Relaxed structures: Fm-3m TmN(100) on F-43m GaAs(110)

6 cells of TmN(100) on 3 of GaAs(110), with [011] along [1-1-2]; the film is strained by +2.4% and −3.4% in the plane and +0.3% along its normal. The learned potential PET-MAD placed the film on the substrate, for up to three pairs of terminations. DFT then relaxed up to 6 Å on each side of the interface, with the rest of the substrate held and the rest of the film rigid, and the same atoms of each slab alone.

The interface (36 As, 36 Ga, 60 N and 60 Tm atoms), relaxed in r2SCAN+rVV10:
192
Lattice="3.9949 5.6497 0 -7.9899 5.6497 0 0 0 60.48" pbc="T T F"
As -0.008 1.229 6.772
As -4.003 6.878 6.772
As -0.008 6.878 6.772
Ga -2.005 2.421 7.442
Ga -6 8.071 7.442
Ga -2.005 8.071 7.442
Ga -0.001 0.015 8.926
Ga -3.996 5.665 8.926
Ga -0.001 5.665 8.926
As -5.995 4.246 9.026
As -2 4.246 9.026
As 1.995 4.246 9.026
As -0.001 1.387 10.992
Ga -1.998 2.811 11.023
As -3.996 7.037 10.992
As -0.001 7.037 10.992
Ga -5.993 8.46 11.023
Ga -1.998 8.46 11.023
Ga 0 0 13.005
As -5.992 4.237 13.005
As -1.998 4.237 13.005
As 1.998 4.237 13.005
Ga -3.995 5.65 13.005
Ga 0 5.65 13.005
As 0 1.412 15.003
Ga -1.998 2.825 15.003
Ga 1.998 2.825 15.003
As -3.995 7.062 15.003
As 0 7.062 15.003
Ga -1.998 8.475 15.003
Ga 0 0 17
As -5.992 4.237 17
As -1.998 4.237 17
As 1.998 4.237 17
Ga -3.995 5.65 17
Ga 0 5.65 17
As 0 1.412 18.997
Ga -1.998 2.825 18.997
Ga 1.998 2.825 18.997
As -3.995 7.062 18.997
As 0 7.062 18.997
Ga -1.998 8.475 18.997
Ga 0 0 20.995
As -5.992 4.237 20.995
As -1.998 4.237 20.995
As 1.998 4.237 20.995
Ga -3.995 5.65 20.995
Ga 0 5.65 20.995
As 0 1.412 22.992
Ga -1.998 2.825 22.992
Ga 1.998 2.825 22.992
As -3.995 7.062 22.992
As 0 7.062 22.992
Ga -1.998 8.475 22.992
As 1.997 4.223 25.002
As -2.038 4.268 24.952
Ga -0.013 5.641 24.98
Ga 3.987 5.647 24.968
As -2.007 9.889 24.998
Ga -4.018 5.701 25.078
As -0.07 1.533 26.894
Ga -2.105 2.915 26.959
As -0.077 7.102 26.973
Ga -5.974 8.438 26.996
Ga -2.088 8.533 27.035
As -4.001 7.002 27.221
Ga -3.997 11.054 28.475
Ga -0.033 5.295 28.569
As 2.028 4.142 29.038
As -2.001 3.988 29.123
As -2.085 9.799 29.135
Ga -3.932 5.606 29.418
N -3.799 6.08 31.356
Tm -4.106 8.478 31.714
Tm -0.771 1.85 31.847
Tm -3.462 3.603 31.837
Tm -6.158 5.587 31.822
Tm 1.205 4.635 31.86
N 3.576 5.149 31.932
Tm -1.417 6.522 31.866
N 0.855 6.979 31.916
N 1.532 2.239 31.952
N -1.069 4.206 32.013
N -1.741 8.817 32.002
N -0.804 1.806 34.207
Tm 1.559 2.292 34.194
N -3.448 3.727 34.186
Tm -1.126 4.166 34.222
N 1.237 4.653 34.23
Tm 3.537 5.112 34.205
N -6.075 5.588 34.195
N -1.491 6.51 34.2
Tm 0.888 6.985 34.224
N -4.116 8.378 34.161
Tm -1.802 8.879 34.202
Tm -3.79 6.055 34.277
Tm -0.785 1.814 36.604
N 1.545 2.285 36.604
Tm -3.448 3.698 36.604
N -1.118 4.168 36.604
Tm 1.212 4.639 36.604
N 3.543 5.11 36.604
Tm -6.112 5.581 36.604
N -3.781 6.052 36.604
Tm -1.451 6.522 36.604
N 0.88 6.993 36.604
Tm -4.114 8.406 36.604
N -1.784 8.877 36.604
N -0.785 1.814 39
Tm 1.545 2.285 39
N -3.448 3.698 39
Tm -1.118 4.168 39
N 1.212 4.639 39
Tm 3.543 5.11 39
N -6.112 5.581 39
Tm -3.781 6.052 39
N -1.451 6.522 39
Tm 0.88 6.993 39
N -4.114 8.406 39
Tm -1.784 8.877 39
Tm -0.785 1.814 41.396
N 1.545 2.285 41.396
Tm -3.448 3.698 41.396
N -1.118 4.168 41.396
Tm 1.212 4.639 41.396
N 3.543 5.11 41.396
Tm -6.112 5.581 41.396
N -3.781 6.052 41.396
Tm -1.451 6.522 41.396
N 0.88 6.993 41.396
Tm -4.114 8.406 41.396
N -1.784 8.877 41.396
N -0.785 1.814 43.792
Tm 1.545 2.285 43.792
N -3.448 3.698 43.792
Tm -1.118 4.168 43.792
N 1.212 4.639 43.792
Tm 3.543 5.11 43.792
N -6.112 5.581 43.792
Tm -3.781 6.052 43.792
N -1.451 6.522 43.792
Tm 0.88 6.993 43.792
N -4.114 8.406 43.792
Tm -1.784 8.877 43.792
Tm -0.785 1.814 46.188
N 1.545 2.285 46.188
Tm -3.448 3.698 46.188
N -1.118 4.168 46.188
Tm 1.212 4.639 46.188
N 3.543 5.11 46.188
Tm -6.112 5.581 46.188
N -3.781 6.052 46.188
Tm -1.451 6.522 46.188
N 0.88 6.993 46.188
Tm -4.114 8.406 46.188
N -1.784 8.877 46.188
N -0.785 1.814 48.584
Tm 1.545 2.285 48.584
N -3.448 3.698 48.584
Tm -1.118 4.168 48.584
N 1.212 4.639 48.584
Tm 3.543 5.11 48.584
N -6.112 5.581 48.584
Tm -3.781 6.052 48.584
N -1.451 6.522 48.584
Tm 0.88 6.993 48.584
N -4.114 8.406 48.584
Tm -1.784 8.877 48.584
Tm -0.784 1.813 51.077
N 1.545 2.287 51.094
Tm -3.447 3.696 51.077
N -1.119 4.17 51.094
Tm 1.214 4.638 51.077
N 3.542 5.112 51.094
Tm -6.111 5.579 51.077
N -3.782 6.054 51.094
Tm -1.45 6.521 51.077
N 0.879 6.995 51.094
Tm -4.113 8.404 51.077
N -1.785 8.879 51.094
N -0.786 1.814 53.446
N -3.449 3.697 53.446
N 1.212 4.639 53.446
N -6.112 5.58 53.446
N -1.452 6.522 53.446
N -4.115 8.405 53.446
Tm 1.545 2.283 53.502
Tm -1.118 4.166 53.502
Tm 3.542 5.108 53.502
Tm -3.782 6.049 53.502
Tm 0.879 6.991 53.502
Tm -1.784 8.874 53.502

The strained slab of Fm-3m TmN(100) alone (60 N and 60 Tm atoms), relaxed in r2SCAN+rVV10:
120
Lattice="3.9949 5.6497 0 -7.9899 5.6497 0 0 0 35.84" pbc="T T F"
Tm -0.827 1.847 7.205
N 1.503 2.318 7.24
Tm -3.49 3.73 7.205
N -1.16 4.202 7.24
Tm 1.17 4.672 7.205
N 3.501 5.143 7.24
Tm -6.154 5.614 7.205
N -3.823 6.085 7.24
Tm -1.493 6.555 7.205
N 0.838 7.026 7.24
Tm -4.156 8.438 7.205
N -1.826 8.909 7.24
N -0.827 1.847 9.52
Tm 1.503 2.318 9.537
N -3.49 3.731 9.52
Tm -1.16 4.201 9.536
N 1.17 4.672 9.52
Tm 3.501 5.143 9.537
N -6.154 5.614 9.52
Tm -3.823 6.084 9.537
N -1.493 6.556 9.52
Tm 0.838 7.026 9.537
N -4.156 8.439 9.52
Tm -1.826 8.909 9.536
Tm -0.827 1.847 11.929
N 1.503 2.318 11.929
Tm -3.49 3.731 11.929
N -1.16 4.201 11.929
Tm 1.17 4.672 11.929
N 3.501 5.143 11.929
Tm -6.154 5.614 11.929
N -3.823 6.085 11.929
Tm -1.493 6.556 11.929
N 0.837 7.026 11.929
Tm -4.156 8.439 11.929
N -1.826 8.909 11.929
N -0.827 1.847 14.325
Tm 1.503 2.318 14.325
N -3.49 3.731 14.325
Tm -1.16 4.201 14.325
N 1.17 4.672 14.325
Tm 3.501 5.143 14.325
N -6.154 5.614 14.325
Tm -3.823 6.085 14.325
N -1.493 6.556 14.325
Tm 0.837 7.026 14.325
N -4.156 8.439 14.325
Tm -1.826 8.909 14.325
Tm -0.827 1.847 16.721
N 1.503 2.318 16.721
Tm -3.49 3.731 16.721
N -1.16 4.201 16.721
Tm 1.17 4.672 16.721
N 3.501 5.143 16.721
Tm -6.154 5.614 16.721
N -3.823 6.085 16.721
Tm -1.493 6.556 16.721
N 0.837 7.026 16.721
Tm -4.156 8.439 16.721
N -1.826 8.909 16.721
N -0.827 1.847 19.117
Tm 1.503 2.318 19.117
N -3.49 3.731 19.117
Tm -1.16 4.201 19.117
N 1.17 4.672 19.117
Tm 3.501 5.143 19.117
N -6.154 5.614 19.117
Tm -3.823 6.085 19.117
N -1.493 6.556 19.117
Tm 0.837 7.026 19.117
N -4.156 8.439 19.117
Tm -1.826 8.909 19.117
Tm -0.827 1.847 21.513
N 1.503 2.318 21.513
Tm -3.49 3.731 21.513
N -1.16 4.201 21.513
Tm 1.17 4.672 21.513
N 3.501 5.143 21.513
Tm -6.154 5.614 21.513
N -3.823 6.085 21.513
Tm -1.493 6.556 21.513
N 0.837 7.026 21.513
Tm -4.156 8.439 21.513
N -1.826 8.909 21.513
N -0.827 1.847 23.909
Tm 1.503 2.318 23.909
N -3.49 3.731 23.909
Tm -1.16 4.201 23.909
N 1.17 4.672 23.909
Tm 3.501 5.143 23.909
N -6.154 5.614 23.909
Tm -3.823 6.085 23.909
N -1.493 6.556 23.909
Tm 0.837 7.026 23.909
N -4.156 8.439 23.909
Tm -1.826 8.909 23.909
Tm -0.826 1.846 26.402
N 1.502 2.32 26.419
Tm -3.49 3.729 26.402
N -1.161 4.203 26.419
Tm 1.171 4.671 26.402
N 3.5 5.145 26.419
Tm -6.153 5.612 26.402
N -3.824 6.087 26.419
Tm -1.492 6.554 26.402
N 0.837 7.028 26.419
Tm -4.155 8.437 26.402
N -1.827 8.912 26.419
N -0.828 1.847 28.771
Tm 1.503 2.316 28.827
N -3.491 3.73 28.771
Tm -1.161 4.199 28.827
N 1.169 4.672 28.771
Tm 3.5 5.141 28.827
N -6.155 5.613 28.771
Tm -3.824 6.082 28.827
N -1.494 6.555 28.771
Tm 0.837 7.024 28.827
N -4.157 8.438 28.771
Tm -1.826 8.907 28.827
